Relaxed point defects in Rb3InSb2 (Ibam)

Each is one defect in a periodic cell, named by the atoms that it adds and removes. Nearby atoms may have rearranged, and its site needn't be the most stable one. Unless it was free, the lattice is the bulk crystal's, which may come from another functional.

One Sb vacancy (In8Rb24Sb15, charge +3), relaxed in r2SCAN:
47
Lattice="0 -8.8001 7.6055 0 -8.8001 -7.6055 15.7704 0 0" pbc="T T T"
Rb 7.883 -8.812 -5.692
In 15.548 -9.144 -5.406
Sb 14.345 -7.128 -3.914
Sb 9.355 -11.547 -3.809
Rb 5.237 -11.406 -3.803
Sb 1.61 -10.434 -3.762
Rb 10.579 -6.167 -3.814
Sb 6.393 -6.053 -3.805
Rb 12.72 -10.487 -3.45
Rb 2.916 -6.991 -3.501
In 7.892 -13.194 -1.911
Rb -0.001 -13.083 -1.904
Rb 7.889 -8.794 -1.886
In 0.048 -8.734 -1.878
In 7.881 -4.392 -1.891
Rb 15.753 -4.428 -1.946
Rb 12.827 -15.975 0.004
Rb 5.383 -15.06 -0.009
Sb 9.381 -14.83 0.006
Sb 6.344 -11.602 -0.004
Rb 10.542 -11.429 0.01
Rb 2.918 -10.44 -0.002
Sb 14.306 -10.37 0.001
Sb 1.527 -7.082 -0.006
Rb 12.944 -6.975 0.005
Rb 5.247 -6.183 -0.013
Sb 9.406 -6.014 0.007
Sb 6.35 -2.747 -0.003
Rb 10.617 -2.601 0.011
Rb 2.777 -1.878 -0.009
Sb 14.392 -1.675 0.002
In 7.879 -13.195 1.913
Rb 0.036 -13.075 1.903
Rb 7.857 -8.793 1.892
In 0.054 -8.734 1.872
Rb 0.02 -4.428 1.941
In 7.868 -4.392 1.893
Rb 12.723 -10.492 3.448
Rb 2.923 -6.993 3.489
Sb 9.355 -11.548 3.803
Rb 5.239 -11.403 3.818
Sb 1.611 -10.424 3.77
Rb 10.575 -6.166 3.8
Sb 6.397 -6.056 3.816
Sb 14.341 -7.129 3.895
In 15.541 -9.134 5.407
Rb 7.921 -8.815 5.696

One Sb vacancy (In8Rb24Sb15, charge +1), relaxed in r2SCAN:
47
Lattice="0 -8.8001 7.6055 0 -8.8001 -7.6055 15.7704 0 0" pbc="T T T"
In 0.001 -8.84 -6.006
Rb 7.902 -8.814 -5.678
Sb 1.523 -10.371 -3.97
Sb 14.393 -7.148 -4.016
Rb 12.99 -10.521 -3.94
Sb 9.394 -11.561 -3.799
Rb 5.155 -11.418 -3.814
Rb 10.672 -6.151 -3.823
Sb 6.359 -6.057 -3.819
Rb 2.772 -6.989 -3.567
In 0.001 -8.783 -2.004
In 7.879 -13.173 -1.908
Rb 0.129 -13.109 -1.918
Rb 7.87 -8.826 -1.905
In 7.886 -4.425 -1.921
Rb 15.647 -4.404 -1.911
Rb 12.838 -15.947 -0.002
Rb 5.325 -15.046 -0.009
Sb 9.339 -14.825 0.008
Sb 6.294 -11.583 -0.004
Rb 10.714 -11.46 0.011
Rb 2.792 -10.412 -0.009
Sb 14.389 -10.418 0.002
Sb 1.413 -7.119 -0.006
Rb 13.03 -7.034 0.009
Rb 5.167 -6.17 -0.009
Sb 9.365 -6.076 0.006
Sb 6.397 -2.763 -0.002
Rb 10.502 -2.67 0.009
Rb 2.801 -1.939 -0.005
Sb 14.016 -1.811 0.003
In 7.869 -13.172 1.912
Rb 0.148 -13.105 1.92
Rb 7.834 -8.823 1.909
In 7.875 -4.426 1.924
Rb 15.675 -4.404 1.906
In 0.009 -8.785 1.998
Rb 2.779 -6.989 3.564
Sb 9.392 -11.557 3.792
Rb 5.159 -11.418 3.827
Sb 6.357 -6.056 3.831
Rb 10.673 -6.149 3.81
Rb 12.987 -10.518 3.935
Sb 1.525 -10.372 3.969
Sb 14.405 -7.145 4.006
Rb 7.934 -8.813 5.681
In 0.001 -8.842 6.001

One Sb vacancy (In8Rb24Sb15, charge -1), relaxed in r2SCAN:
47
Lattice="0 -8.8001 7.6055 0 -8.8001 -7.6055 15.7704 0 0" pbc="T T T"
In 0.266 -8.539 -5.75
Rb 7.873 -8.815 -5.701
Rb 13.141 -10.609 -3.924
Sb 9.387 -11.535 -3.823
Rb 5.057 -11.445 -3.788
Rb 10.672 -6.162 -3.782
Sb 6.353 -6.052 -3.811
Sb 1.531 -10.54 -3.674
Sb 14.174 -7.159 -3.696
Rb 2.744 -7.099 -3.502
Rb 0.026 -13.373 -1.865
In 7.898 -13.182 -1.916
In 15.72 -8.866 -1.894
Rb 7.878 -8.807 -1.914
In 7.85 -4.367 -1.902
Rb 15.742 -4.367 -1.875
Rb 2.599 -1.618 -0.085
Rb 12.973 -15.906 -0.014
Rb 5.145 -14.978 0.003
Sb 9.367 -14.846 0.003
Sb 6.366 -11.566 -0.005
Rb 10.7 -11.448 0.012
Rb 2.742 -10.526 0.014
Sb 14.269 -10.548 0.042
Sb 1.473 -7.174 0.008
Rb 12.98 -7.111 -0.006
Rb 5.096 -6.148 -0.011
Sb 9.323 -6.028 -0.003
Sb 6.279 -2.724 -0.01
Rb 10.796 -2.704 0.019
Sb 14.39 -1.537 0.006
Rb 0.045 -13.354 1.9
In 7.888 -13.191 1.914
Rb 7.854 -8.809 1.905
Rb 0.018 -4.359 1.876
In 7.836 -4.357 1.891
In 15.726 -8.837 1.955
Rb 2.785 -7.093 3.518
Sb 1.564 -10.544 3.694
Sb 14.102 -7.084 3.654
Rb 10.611 -6.155 3.75
Sb 9.386 -11.539 3.807
Rb 5.091 -11.442 3.782
Sb 6.37 -6.052 3.817
Rb 13.108 -10.545 3.937
Rb 7.915 -8.819 5.696
In 0.239 -8.471 5.736

One Sb vacancy (In8Rb24Sb15, charge +2, atomic moments summing to 0.3 μB), relaxed in r2SCAN:
47
Lattice="0 -8.8001 7.6055 0 -8.8001 -7.6055 15.7704 0 0" pbc="T T T"
In 15.666 -8.98 -5.673
Rb 7.889 -8.823 -5.683
Sb 1.568 -10.398 -3.851
Sb 14.354 -7.136 -3.94
Sb 9.368 -11.555 -3.804
Rb 5.194 -11.414 -3.806
Rb 10.622 -6.177 -3.824
Sb 6.384 -6.065 -3.808
Rb 12.864 -10.51 -3.679
Rb 2.825 -6.982 -3.56
In 7.891 -13.197 -1.91
Rb 0.097 -13.131 -1.886
Rb 7.884 -8.816 -1.891
In 0.027 -8.748 -1.924
In 7.885 -4.414 -1.905
Rb 15.679 -4.398 -1.932
Rb 12.874 -15.912 -0.003
Rb 5.326 -15.068 -0.01
Sb 9.378 -14.834 0.005
Sb 6.329 -11.603 -0.005
Rb 10.627 -11.445 0.01
Rb 2.865 -10.402 -0.002
Sb 14.339 -10.394 0.001
Sb 1.471 -7.081 -0.005
Rb 12.978 -7.004 0.01
Rb 5.191 -6.184 -0.011
Sb 9.387 -6.046 0.005
Sb 6.373 -2.759 -0.004
Rb 10.559 -2.616 0.011
Rb 2.771 -1.892 -0.007
Sb 14.193 -1.714 0.001
In 7.878 -13.198 1.909
Rb 0.125 -13.122 1.886
In 0.034 -8.752 1.923
Rb 7.853 -8.813 1.895
In 7.871 -4.415 1.906
Rb 15.708 -4.402 1.929
Rb 2.833 -6.98 3.554
Rb 12.874 -10.514 3.683
Sb 9.372 -11.559 3.793
Rb 5.196 -11.411 3.822
Rb 10.619 -6.174 3.808
Sb 6.383 -6.067 3.819
Sb 1.565 -10.4 3.855
Sb 14.35 -7.138 3.922
In 15.67 -8.964 5.676
Rb 7.93 -8.825 5.683

One In vacancy (In7Rb24Sb16, charge -3), relaxed in r2SCAN:
47
Lattice="0 -8.8001 7.6055 0 -8.8001 -7.6055 15.7704 0 0" pbc="T T T"
Rb 7.867 -8.8 -5.7
Rb 13.419 -10.359 -4.216
Rb 2.351 -7.244 -4.219
Sb 9.47 -11.546 -3.843
Sb 6.303 -6.053 -3.827
Rb 5.085 -11.493 -3.7
Rb 10.692 -6.105 -3.714
Sb 1.627 -10.676 -3.541
Sb 14.147 -6.929 -3.545
In 0 -8.802 -1.972
Rb 7.915 -8.801 -1.951
In 7.976 -13.201 -1.901
Rb 15.48 -13.194 -1.915
Rb 0.28 -4.402 -1.917
In 7.817 -4.398 -1.903
Sb 1.622 -15.713 -0.29
Sb 14.156 -1.878 -0.28
Rb 5.083 -14.911 -0.113
Rb 10.713 -11.413 -0.06
Rb 5.06 -6.187 -0.096
Rb 10.697 -2.691 -0.095
Sb 9.479 -14.842 0.041
Sb 6.449 -11.548 -0.023
Rb 2.693 -10.704 0.023
Sb 14.205 -10.397 0.031
Sb 1.57 -7.202 0.017
Rb 13.088 -6.896 0.019
Sb 9.332 -6.05 -0.008
Sb 6.296 -2.76 0.025
Rb 13.427 -16.045 0.398
Rb 2.342 -1.547 0.405
Rb 0.004 -13.171 1.891
In 7.883 -13.213 1.904
In 0.007 -8.799 1.893
Rb 7.858 -8.798 1.903
Rb 0.012 -4.425 1.894
In 7.878 -4.387 1.904
Sb 9.331 -11.535 3.81
Rb 13.082 -10.706 3.77
Sb 1.576 -10.392 3.764
Sb 14.199 -7.206 3.754
Rb 2.699 -6.888 3.767
Sb 6.457 -6.072 3.827
Rb 5.066 -11.419 3.888
Rb 10.711 -6.179 3.857
In 0 -8.797 5.748
Rb 7.917 -8.798 5.749

One In vacancy (In7Rb24Sb16, charge -2, atomic moments summing to 0.4 μB), relaxed in r2SCAN:
47
Lattice="0 -8.8001 7.6055 0 -8.8001 -7.6055 15.7704 0 0" pbc="T T T"
Rb 7.87 -8.8 -5.701
Rb 13.344 -10.377 -4.169
Rb 2.424 -7.224 -4.164
Sb 9.477 -11.55 -3.842
Sb 6.295 -6.049 -3.829
Rb 5.104 -11.481 -3.712
Rb 10.673 -6.117 -3.728
Sb 1.563 -10.67 -3.573
Sb 14.212 -6.933 -3.578
In -0.001 -8.8 -1.957
In 7.973 -13.201 -1.902
Rb 15.392 -13.196 -1.913
Rb 7.914 -8.8 -1.946
Rb 0.362 -4.402 -1.913
In 7.82 -4.399 -1.903
Sb 1.56 -15.716 -0.255
Sb 14.22 -1.875 -0.243
Rb 5.101 -14.926 -0.098
Rb 5.089 -6.197 -0.083
Rb 10.681 -2.676 -0.083
Sb 9.486 -14.838 0.04
Sb 6.443 -11.551 -0.025
Rb 10.684 -11.4 -0.047
Rb 2.714 -10.711 0.016
Sb 14.204 -10.38 0.021
Sb 1.574 -7.22 0.011
Rb 13.066 -6.886 0.012
Sb 9.335 -6.05 -0.011
Sb 6.289 -2.763 0.024
Rb 13.354 -16.028 0.35
Rb 2.416 -1.566 0.347
In 7.882 -13.217 1.902
Rb 0.008 -13.125 1.892
In 0.007 -8.8 1.893
Rb 7.859 -8.798 1.901
Rb 0.011 -4.472 1.89
In 7.88 -4.381 1.902
Sb 9.333 -11.538 3.811
Rb 13.06 -10.718 3.775
Sb 1.584 -10.371 3.774
Sb 14.197 -7.227 3.764
Rb 2.721 -6.882 3.772
Rb 10.679 -6.192 3.846
Sb 6.45 -6.063 3.825
Rb 5.094 -11.407 3.879
In 0.001 -8.799 5.738
Rb 7.915 -8.798 5.747

One interstitial Sb atom (In8Rb24Sb17, charge +1), relaxed in r2SCAN:
49
Lattice="0 -8.8001 7.6055 0 -8.8001 -7.6055 15.7704 0 0" pbc="T T T"
Rb 7.841 -8.696 -5.805
In 0.041 -8.825 -5.695
Rb 5.104 -11.46 -3.902
Sb 9.386 -11.361 -3.906
Rb 13.181 -10.688 -3.903
Sb 1.598 -10.447 -3.817
Sb 14.291 -7.238 -3.755
Rb 2.676 -6.97 -3.821
Sb 6.298 -6.082 -3.814
Rb 10.65 -6.839 -3.343
Rb 15.763 -13.188 -1.892
In 7.945 -12.955 -1.918
In 0.073 -8.818 -1.898
Rb 7.511 -8.795 -1.892
Rb 15.746 -4.407 -1.901
In 7.931 -4.634 -1.849
Rb 10.689 -10.684 -0.517
Rb 5.018 -14.927 -0.135
Sb 6.533 -2.769 -0.092
Sb 1.473 -15.925 0.001
Sb 9.424 -14.609 0.034
Sb 6.3 -11.504 0.033
Rb 2.678 -10.634 0.035
Sb 14.31 -10.401 -0.026
Sb 1.585 -7.15 0.002
Rb 10.761 -2.818 -0.01
Rb 2.782 -1.728 -0.021
Sb 14.265 -1.659 0.011
Rb 13.193 -6.932 0.074
Sb 9.402 -6.219 0.112
Rb 5.084 -6.135 0.105
Rb 13.044 -15.829 0.186
In 7.625 -13.181 1.92
Rb 15.589 -13.198 1.916
Sb 11.054 -13.12 1.913
In 0.042 -8.776 1.897
Rb 0.155 -4.4 1.888
In 7.935 -4.4 1.913
Rb 7.866 -8.883 2.024
Rb 13.038 -10.522 3.676
Sb 9.386 -11.74 3.832
Sb 1.481 -10.446 3.822
Rb 2.795 -7.059 3.83
Sb 14.27 -7.133 3.789
Rb 10.773 -5.957 3.822
Sb 6.549 -6.031 3.936
Rb 5.034 -11.442 3.975
Rb 8.329 -8.771 5.734
In 15.738 -8.785 5.713

One interstitial Sb atom (In8Rb24Sb17, charge +3), relaxed in r2SCAN:
49
Lattice="0 -8.8001 7.6055 0 -8.8001 -7.6055 15.7704 0 0" pbc="T T T"
Rb 7.773 -8.814 -5.699
In 15.723 -8.815 -5.72
Rb 2.885 -7.12 -3.875
Sb 14.308 -6.969 -3.897
Rb 10.532 -6.309 -3.899
Sb 9.409 -11.543 -3.796
Rb 12.902 -10.352 -3.806
Sb 6.404 -6.038 -3.796
Rb 5.109 -11.495 -3.737
Sb 1.29 -10.439 -3.662
In 7.933 -13.218 -1.896
Rb 15.198 -13.211 -1.909
Rb 7.941 -8.808 -1.889
In 15.764 -8.503 -1.938
Rb 0.495 -4.393 -1.929
In 7.886 -4.42 -1.894
Rb 13.087 -6.141 -0.453
Sb 1.28 -15.968 -0.156
Rb 2.903 -10.563 -0.136
Rb 12.908 -16.066 -0.016
Rb 5.103 -14.923 -0.039
Sb 9.421 -14.866 0.007
Sb 6.45 -11.561 0.002
Rb 10.584 -11.452 0.014
Sb 1.612 -7.116 0.025
Sb 9.42 -6.012 -0.024
Sb 6.393 -2.786 0.002
Sb 14.162 -10.169 0.073
Rb 5.231 -6.253 0.054
Rb 10.517 -2.5 0.078
Sb 14.309 -1.863 0.054
Rb 2.876 -1.696 0.074
Rb 0.083 -13.11 1.763
Sb 12.433 -8.762 1.849
In 7.926 -13.214 1.902
In 0.28 -8.807 1.891
Rb 8.09 -8.816 1.912
In 7.916 -4.393 1.915
Rb 0.083 -4.493 2.014
Sb 1.641 -10.474 3.74
Sb 14.158 -7.443 3.704
Rb 5.255 -11.361 3.777
Rb 10.582 -6.163 3.783
Sb 6.454 -6.067 3.8
Sb 9.418 -11.603 3.852
Rb 2.905 -7.031 3.932
Rb 13.064 -11.369 4.196
In 0 -9.105 5.708
Rb 7.929 -8.8 5.702

One interstitial Sb atom (In8Rb24Sb17, charge -1), loosely relaxed in r2SCAN:
49
Lattice="0 -8.8001 7.6055 0 -8.8001 -7.6055 15.7704 0 0" pbc="T T T"
Rb 7.793 -8.935 -5.773
In 0.138 -8.723 -5.771
Rb 5.104 -11.462 -3.793
Sb 9.386 -11.529 -3.818
Rb 13.047 -10.802 -3.823
Sb 1.557 -10.365 -3.798
Sb 14.165 -7.442 -3.81
Rb 2.765 -6.961 -3.801
Rb 10.121 -6.677 -3.814
Sb 6.315 -6.133 -3.797
Sb 12.956 -4.885 -3.834
In 7.906 -13.169 -1.896
In 7.809 -4.448 -1.892
Rb 0.096 -4.256 -1.95
Rb 0.078 -13.07 -1.816
Rb 7.866 -8.942 -1.83
In 0.128 -8.719 -1.834
Rb 11.093 -3.065 -0.578
Rb 12.951 -6.925 -0.302
Rb 5.208 -15.058 -0.067
Rb 2.764 -1.681 -0.124
Sb 1.63 -15.807 0
Sb 9.275 -14.917 -0.021
Sb 6.277 -11.619 0.003
Sb 14.377 -10.292 0.041
Sb 1.623 -6.994 -0.01
Rb 5.214 -6.268 0.047
Sb 9.285 -6.11 0.022
Sb 6.268 -2.821 -0.018
Sb 14.385 -1.5 -0.036
Rb 2.769 -10.478 0.106
Rb 12.952 -15.736 0.289
Rb 11.124 -11.904 0.602
Rb 0.12 -4.272 1.821
In 7.801 -13.25 1.887
Rb 0.136 -13.047 1.943
Rb 7.87 -8.885 1.911
In 0.064 -8.58 1.908
In 7.891 -4.37 1.888
Sb 9.233 -11.581 3.798
Rb 5.117 -11.468 3.801
Sb 1.633 -10.196 3.805
Rb 13.042 -10.212 3.814
Sb 14.33 -6.901 3.796
Rb 2.812 -6.811 3.804
Rb 10.623 -6.165 3.786
Sb 6.435 -6.062 3.802
Rb 7.885 -8.887 5.691
In 0.058 -8.58 5.693

One interstitial Sb atom (In8Rb24Sb17, charge -3), loosely relaxed in r2SCAN:
49
Lattice="0 -8.8001 7.6055 0 -8.8001 -7.6055 15.7704 0 0" pbc="T T T"
Rb 8.063 -8.875 -5.712
In 0.296 -8.7 -5.65
Rb 13.232 -10.669 -3.884
Rb 10.892 -5.844 -3.901
Sb 9.511 -11.583 -3.803
Rb 5.238 -11.311 -3.806
Sb 14.32 -7.268 -3.833
Sb 1.732 -10.516 -3.681
Rb 2.932 -7.042 -3.66
Sb 6.554 -6.24 -3.734
In 0.108 -8.825 -1.961
Rb 0.328 -4.536 -2.01
In 7.936 -13.233 -1.939
Rb 8.26 -8.819 -1.851
In 7.95 -4.442 -1.862
Rb 0.048 -13.16 -1.704
Rb 13.269 -6.546 -0.335
Rb 10.972 -2.632 -0.179
Rb 2.65 -1.449 -0.206
Sb 6.463 -11.578 -0.079
Sb 14.216 -10.269 -0.098
Rb 13.395 -16.06 -0.036
Rb 5.233 -15 0.006
Sb 9.448 -14.927 -0.035
Rb 10.759 -11.648 -0.007
Sb 1.671 -7.243 -0.018
Sb 6.39 -2.787 0.014
Rb 2.754 -10.799 0.056
Rb 5.139 -6.173 0.095
Sb 9.502 -6.065 0.126
Sb 14.661 -1.791 0.285
Sb 1.794 -15.525 0.442
In 7.834 -13.277 1.872
In 0.091 -8.816 1.87
Rb 7.569 -8.744 1.864
In 7.943 -4.398 1.923
Rb 0.415 -4.543 2.019
Rb 15.357 -12.977 2.096
Rb 11.922 -9.412 2.568
Sb 9.003 -11.449 3.698
Sb 1.673 -10.467 3.716
Rb 5.075 -11.685 3.794
Sb 6.308 -5.997 3.813
Sb 14.415 -7.204 3.872
Rb 10.788 -6.095 3.868
Rb 2.524 -7.077 4.324
Sb 12.956 -11.97 4.537
In 14.826 -9.935 5.076
Rb 7.781 -8.792 5.704

One interstitial Sb atom (In8Rb24Sb17, charge +2, atomic moments summing to 0.4 μB), relaxed in r2SCAN:
49
Lattice="0 -8.8001 7.6055 0 -8.8001 -7.6055 15.7704 0 0" pbc="T T T"
Rb 7.784 -8.809 -5.695
In 15.737 -8.812 -5.723
Rb 2.857 -7.108 -3.862
Sb 14.312 -6.97 -3.904
Rb 10.513 -6.293 -3.885
Rb 5.131 -11.485 -3.764
Sb 9.417 -11.549 -3.802
Rb 12.904 -10.355 -3.811
Sb 6.363 -6.051 -3.797
Sb 1.318 -10.436 -3.672
In 7.933 -13.217 -1.896
Rb 15.222 -13.206 -1.911
Rb 7.932 -8.796 -1.89
In 15.745 -8.534 -1.928
Rb 0.47 -4.392 -1.929
In 7.867 -4.415 -1.896
Rb 13.068 -6.197 -0.464
Sb 1.307 -15.965 -0.157
Rb 2.905 -10.554 -0.145
Rb 12.914 -16.061 -0.01
Rb 5.12 -14.936 -0.021
Sb 9.426 -14.865 0.011
Sb 6.446 -11.559 0.005
Sb 14.201 -10.199 0.046
Sb 1.621 -7.111 0.013
Sb 9.41 -6.003 -0.027
Sb 6.357 -2.778 0.01
Rb 10.592 -11.455 0.06
Rb 5.249 -6.245 0.051
Rb 10.507 -2.518 0.076
Sb 14.307 -1.856 0.061
Rb 2.851 -1.707 0.067
Rb 0.083 -13.107 1.762
In 7.907 -13.226 1.913
In 0.289 -8.797 1.883
Rb 8.102 -8.812 1.91
Sb 12.491 -8.764 1.854
In 7.898 -4.392 1.907
Rb 0.083 -4.499 2.005
Sb 1.635 -10.474 3.747
Sb 14.199 -7.412 3.729
Rb 10.59 -6.157 3.747
Rb 5.258 -11.373 3.775
Sb 6.443 -6.07 3.806
Sb 9.408 -11.615 3.85
Rb 2.904 -7.036 3.939
Rb 13.043 -11.324 4.206
In 15.75 -9.075 5.702
Rb 7.926 -8.817 5.706

One interstitial Sb atom (In8Rb24Sb17, charge -2, atomic moments summing to 0.5 μB), loosely relaxed in r2SCAN:
49
Lattice="0 -8.8001 7.6055 0 -8.8001 -7.6055 15.7704 0 0" pbc="T T T"
Rb 7.982 -8.871 -5.7
In 0.293 -8.674 -5.708
Rb 13.235 -10.66 -3.859
Sb 14.327 -7.269 -3.866
Rb 10.834 -6.167 -3.919
Sb 9.478 -11.547 -3.767
Rb 5.21 -11.381 -3.804
Sb 1.7 -10.48 -3.751
Rb 2.931 -6.991 -3.681
Sb 6.597 -6.156 -3.705
In 0.132 -8.798 -1.986
Rb 0.109 -4.485 -2.011
In 7.936 -13.214 -1.88
Rb 8.157 -8.824 -1.807
In 8.047 -4.466 -1.816
Rb 0.088 -13.152 -1.745
Rb 13.252 -6.591 -0.366
Rb 2.639 -1.465 -0.225
Rb 13.359 -16.006 -0.05
Sb 14.258 -10.27 -0.14
Sb 9.466 -14.929 -0.011
Rb 10.825 -11.67 -0.034
Sb 6.494 -11.555 0.029
Sb 1.646 -7.2 -0.034
Sb 6.433 -2.808 0
Rb 10.979 -2.676 -0.04
Rb 5.275 -14.98 0.091
Rb 2.748 -10.767 0.058
Rb 5.164 -6.206 0.116
Sb 9.54 -6.105 0.175
Sb 14.59 -1.772 0.241
Sb 1.796 -15.515 0.403
In 7.99 -13.23 1.942
In 0.076 -8.789 1.851
In 7.96 -4.409 1.95
Rb 15.27 -12.99 2.045
Rb 7.755 -8.82 1.987
Rb 0.346 -4.522 2.007
Rb 11.936 -9.172 2.32
Sb 1.535 -10.508 3.721
Rb 5.026 -11.693 3.786
Sb 9.532 -11.558 3.835
Sb 14.392 -7.172 3.855
Sb 6.377 -6.033 3.856
Rb 10.777 -6.036 3.925
Sb 12.584 -11.939 4.322
Rb 2.534 -7.122 4.305
In 14.651 -9.9 5.028
Rb 7.933 -8.851 5.713

One interstitial Rb atom (In8Rb25Sb16, charge +1), loosely relaxed in r2SCAN:
49
Lattice="0 -8.8001 7.6055 0 -8.8001 -7.6055 15.7704 0 0" pbc="T T T"
In 0.083 -8.804 -5.712
Rb 7.799 -8.806 -5.71
Rb 2.857 -7.066 -3.885
Sb 14.383 -7.065 -3.866
Rb 10.65 -6.223 -3.941
Sb 9.362 -11.51 -3.803
Rb 5.158 -11.424 -3.774
Sb 1.533 -10.453 -3.775
Rb 13.017 -10.452 -3.802
Sb 6.474 -6.036 -3.775
In 7.851 -13.208 -1.912
Rb 15.645 -13.206 -1.903
In 0.064 -8.752 -1.925
Rb 7.969 -8.779 -1.878
Rb 0.481 -4.404 -1.91
In 8.025 -4.407 -1.909
Rb 13.307 -6.536 -0.369
Rb 10.672 -11.641 -0.213
Rb 5.149 -14.993 -0.057
Sb 14.191 -10.343 -0.078
Rb 5.146 -6.151 -0.068
Rb 13.021 -15.97 -0.012
Sb 1.523 -15.939 -0.043
Sb 9.371 -14.896 -0.018
Sb 6.367 -11.588 -0.011
Rb 2.773 -10.587 0.001
Sb 6.464 -2.792 -0.044
Sb 1.545 -7.18 0.057
Sb 9.528 -6.076 0.064
Rb 10.659 -2.586 0.13
Sb 14.393 -1.764 0.054
Rb 2.848 -1.736 0.063
Rb 0.016 -13.135 1.789
In 7.913 -13.188 1.881
Rb 7.597 -8.812 1.892
Rb 11.496 -8.809 1.886
In 15.715 -8.807 1.893
In 7.913 -4.43 1.904
Rb 0.023 -4.476 2.002
Sb 9.517 -11.528 3.721
Sb 1.549 -10.417 3.741
Rb 2.783 -7.023 3.789
Sb 6.375 -6.04 3.798
Rb 5.15 -11.466 3.854
Sb 14.188 -7.278 3.867
Rb 10.663 -5.969 3.995
Rb 13.292 -11.074 4.169
In 0.062 -8.859 5.721
Rb 7.971 -8.835 5.656

One interstitial In atom (In9Rb24Sb16, charge +3), loosely relaxed in r2SCAN:
49
Lattice="0 -8.8001 7.6055 0 -8.8001 -7.6055 15.7704 0 0" pbc="T T T"
Rb 7.806 -8.801 -5.719
In 15.759 -8.783 -5.69
Rb 2.916 -7.108 -3.879
Rb 10.598 -6.27 -3.941
Sb 9.393 -11.527 -3.82
Rb 12.932 -10.35 -3.8
Sb 14.344 -6.962 -3.834
Sb 6.521 -5.963 -3.821
Rb 5.087 -11.48 -3.749
Sb 1.322 -10.422 -3.626
In 7.879 -13.202 -1.936
Rb 15.207 -13.223 -1.914
Rb 7.986 -8.775 -1.907
In 15.763 -8.552 -1.883
Rb 0.557 -4.418 -1.878
In 7.964 -4.412 -1.884
Rb 13.212 -6.321 -0.276
Sb 1.311 -15.95 -0.16
Rb 10.553 -11.517 -0.178
Rb 5.098 -14.902 -0.076
Rb 2.858 -10.547 -0.061
Sb 6.463 -2.776 -0.056
Rb 12.921 -16.042 0.003
Sb 9.385 -14.845 -0.023
Sb 6.418 -11.523 -0.034
Sb 9.538 -6.001 0.006
Rb 2.874 -1.663 -0.006
Sb 14.004 -10.219 0.075
Sb 1.566 -7.154 0.103
Rb 5.204 -6.226 0.055
Rb 10.616 -2.499 0.131
Sb 14.363 -1.828 0.084
Rb 0.03 -13.118 1.746
In 7.964 -13.109 1.829
In 0.066 -8.831 1.901
Rb 8.019 -8.795 1.862
In 7.945 -4.392 1.894
In 12.194 -9.018 2.025
Rb 0.069 -4.464 2.069
Sb 9.56 -11.514 3.733
Sb 1.551 -10.463 3.733
Sb 13.996 -7.456 3.713
Sb 6.43 -6.06 3.748
Rb 5.213 -11.365 3.75
Rb 10.529 -6.117 3.842
Rb 2.87 -7.072 3.858
Rb 13.229 -11.529 4.296
In 15.737 -9.035 5.698
Rb 7.967 -8.787 5.653

One interstitial In atom (In9Rb24Sb16, charge +1), relaxed in r2SCAN:
49
Lattice="0 -8.8001 7.6055 0 -8.8001 -7.6055 15.7704 0 0" pbc="T T T"
In 0.067 -8.881 -5.719
Rb 7.977 -8.828 -5.711
Sb 1.52 -10.586 -3.858
Rb 2.9 -7.186 -3.882
Sb 9.43 -11.59 -3.816
Rb 5.203 -11.45 -3.82
Rb 13.018 -10.598 -3.759
Sb 14.311 -7.258 -3.829
Sb 6.44 -6.167 -3.794
Rb 10.724 -6.075 -3.719
Rb 15.422 -4.286 -2.094
Rb 15.709 -13.387 -2.015
In 0.121 -8.828 -2.003
In 7.987 -13.228 -1.876
Rb 8.007 -8.897 -1.886
In 7.877 -4.462 -1.869
Rb 2.873 -10.59 -0.193
Sb 1.633 -7.001 -0.245
Sb 1.59 -16.063 -0.076
Sb 14.529 -10.581 -0.064
Rb 12.982 -7.263 -0.072
Rb 5.191 -15.029 -0.007
Sb 9.524 -14.911 -0.033
Sb 6.421 -11.642 -0.001
Rb 5.24 -6.277 -0.006
Sb 9.406 -6.12 0.028
Sb 6.362 -2.843 0.033
Rb 2.76 -1.949 -0.041
Sb 14.231 -1.613 0.009
Rb 13.146 -15.655 0.305
Rb 10.632 -2.811 0.264
Rb 10.878 -11.507 0.37
In 0.375 -8.618 1.675
Rb 15.712 -4.462 1.772
Rb 0.354 -13.358 1.894
In 7.909 -13.308 1.89
Rb 7.819 -8.845 1.91
In 7.876 -4.46 1.926
In 14.152 -10.518 2.957
Sb 14.281 -7.397 3.607
Sb 1.54 -10.396 3.706
Rb 10.629 -6.12 3.707
Rb 5.146 -11.573 3.757
Sb 9.265 -11.582 3.824
Rb 2.9 -6.985 3.921
Sb 6.435 -6.08 3.851
Rb 11.746 -9.428 5.187
In 0.009 -8.86 5.7
Rb 7.7 -8.85 5.751

One interstitial In atom (In9Rb24Sb16, charge +2, atomic moments summing to 0.4 μB), loosely relaxed in r2SCAN:
49
Lattice="0 -8.8001 7.6055 0 -8.8001 -7.6055 15.7704 0 0" pbc="T T T"
In 0.009 -8.791 -5.691
Rb 7.791 -8.791 -5.722
Rb 10.594 -6.276 -3.925
Rb 5.113 -11.466 -3.78
Sb 9.398 -11.512 -3.826
Rb 12.948 -10.38 -3.795
Rb 2.868 -7.098 -3.836
Sb 14.36 -6.993 -3.826
Sb 6.438 -5.994 -3.813
Sb 1.356 -10.447 -3.662
In 7.894 -13.198 -1.935
Rb 15.287 -13.217 -1.908
Rb 7.964 -8.762 -1.903
In 15.761 -8.627 -1.865
Rb 0.53 -4.417 -1.871
In 7.931 -4.39 -1.909
Rb 13.189 -6.376 -0.312
Rb 10.557 -11.508 -0.15
Sb 1.344 -15.942 -0.13
Rb 2.858 -10.564 -0.053
Rb 12.941 -16.024 -0.014
Rb 5.126 -14.921 -0.038
Sb 9.395 -14.861 -0.028
Sb 6.436 -11.535 -0.018
Rb 5.209 -6.213 0.03
Sb 9.515 -5.971 -0.026
Sb 6.404 -2.761 -0.047
Rb 2.839 -1.682 0.019
Sb 14.054 -10.261 0.067
Sb 1.566 -7.169 0.096
Rb 10.611 -2.487 0.097
Sb 14.366 -1.807 0.071
Rb 0.032 -13.128 1.777
In 7.951 -13.168 1.867
In 0.053 -8.83 1.909
Rb 8.081 -8.795 1.866
In 7.931 -4.365 1.875
In 12.132 -8.924 1.967
Rb 0.027 -4.496 2.053
Sb 1.564 -10.46 3.742
Sb 14.034 -7.423 3.748
Sb 6.445 -6.056 3.746
Sb 9.558 -11.574 3.771
Rb 5.216 -11.367 3.758
Rb 10.545 -6.101 3.84
Rb 2.866 -7.06 3.855
Rb 13.226 -11.416 4.25
Rb 7.957 -8.801 5.645
In 15.749 -8.988 5.687
